Relaxed structures: Fm-3m MgS(100) on P21/c TaON(100)

2 cells of MgS(100) on 1 of TaON(100), with [010] along [010]; the film is strained by −0.1% and −2.9% in the plane and +1.1% along its normal. The learned potential PET-MAD placed the film on the substrate, for up to three pairs of terminations. DFT then relaxed up to 6 Å on each side of the interface, with the rest of the substrate held and the rest of the film rigid, and the same atoms of each slab alone.

The interface (14 Mg, 16 N, 16 O, 14 S and 16 Ta atoms), relaxed in r2SCAN+rVV10:
76
Lattice="5.0313 0 0 0 5.1739 0 0 0 50.4" pbc="T T F"
O 1.169 0.209 7.046
O 1.349 2.797 7.045
Ta 2.158 1.401 8.187
Ta 0.357 3.987 8.191
N 3.767 0.172 8.778
N 3.779 2.757 8.781
N 1.295 0.059 9.532
N 1.22 2.645 9.533
Ta 4.754 1.399 10.147
Ta 2.793 3.986 10.145
O 3.395 2.288 11.273
O 4.152 4.875 11.272
O 0.858 1.373 11.926
O 1.659 3.96 11.925
Ta 2.291 2.242 13.03
Ta 0.225 4.829 13.03
N 3.742 0.995 13.761
N 3.805 3.582 13.761
N 1.29 0.886 14.32
N 1.226 3.473 14.32
Ta 4.807 2.226 15.051
Ta 2.74 4.813 15.051
O 4.168 0.496 16.176
O 3.379 3.083 16.176
O 0.864 2.208 16.793
O 1.652 4.795 16.793
Ta 0.225 0.478 17.918
Ta 2.291 3.065 17.918
N 3.742 1.818 18.649
N 3.805 4.405 18.649
N 1.29 1.709 19.208
N 1.226 4.296 19.208
Ta 2.74 0.463 19.939
Ta 4.807 3.049 19.939
O 4.175 1.314 21.053
O 3.372 3.901 21.053
O 1.643 0.439 21.688
O 0.873 3.025 21.688
Ta 0.241 1.301 22.809
Ta 2.275 3.888 22.809
N 3.792 0.052 23.464
N 3.755 2.639 23.464
N 1.341 2.536 24.132
N 1.175 5.123 24.133
Ta 2.808 1.259 24.799
Ta 4.739 3.846 24.799
O 4.357 2.015 25.742
O 3.19 4.602 25.741
S 2.336 1.699 27.572
Mg 4.902 1.684 27.622
S 0.183 4.286 27.572
Mg 2.647 4.271 27.622
Mg 2.473 1.657 30.218
S 4.991 1.659 30.227
Mg 0.045 4.244 30.218
S 2.558 4.246 30.227
Mg 0.001 1.66 32.843
S 2.516 1.66 32.843
S 0.001 4.247 32.843
Mg 2.516 4.247 32.843
S 0.001 1.66 35.463
Mg 2.516 1.66 35.463
Mg 0.001 4.247 35.463
S 2.516 4.247 35.463
Mg 0.001 1.66 38.083
S 2.516 1.66 38.083
S 0.001 4.247 38.083
Mg 2.516 4.247 38.083
S 0 1.657 40.669
S 2.516 4.244 40.669
Mg 2.516 1.659 40.755
Mg 0 4.245 40.755
Mg 5.03 1.658 43.194
Mg 2.515 4.245 43.194
S 2.516 1.656 43.386
S 0 4.243 43.386

The strained slab of Fm-3m MgS(100) alone (14 Mg and 14 S atoms), relaxed in r2SCAN+rVV10:
28
Lattice="5.0313 0 0 0 5.1739 0 0 0 30.24" pbc="T T F"
S 2.515 1.649 7.183
S 0 4.236 7.183
Mg 5.031 1.65 7.379
Mg 2.515 4.237 7.379
Mg 2.516 1.651 9.832
Mg 0 4.238 9.832
S 0 1.651 9.899
S 2.516 4.238 9.899
Mg 0.001 1.655 12.5
S 2.517 1.655 12.5
S 0.001 4.242 12.5
Mg 2.517 4.242 12.5
S 0.001 1.655 15.12
Mg 2.517 1.655 15.12
Mg 0.001 4.242 15.12
S 2.517 4.242 15.12
Mg 0.001 1.655 17.74
S 2.517 1.655 17.74
S 0.001 4.242 17.74
Mg 2.517 4.242 17.74
S 0.001 1.652 20.326
S 2.516 4.239 20.326
Mg 2.516 1.654 20.411
Mg 0 4.241 20.411
Mg 5.031 1.654 22.851
Mg 2.515 4.24 22.851
S 2.516 1.651 23.043
S 0.001 4.239 23.043
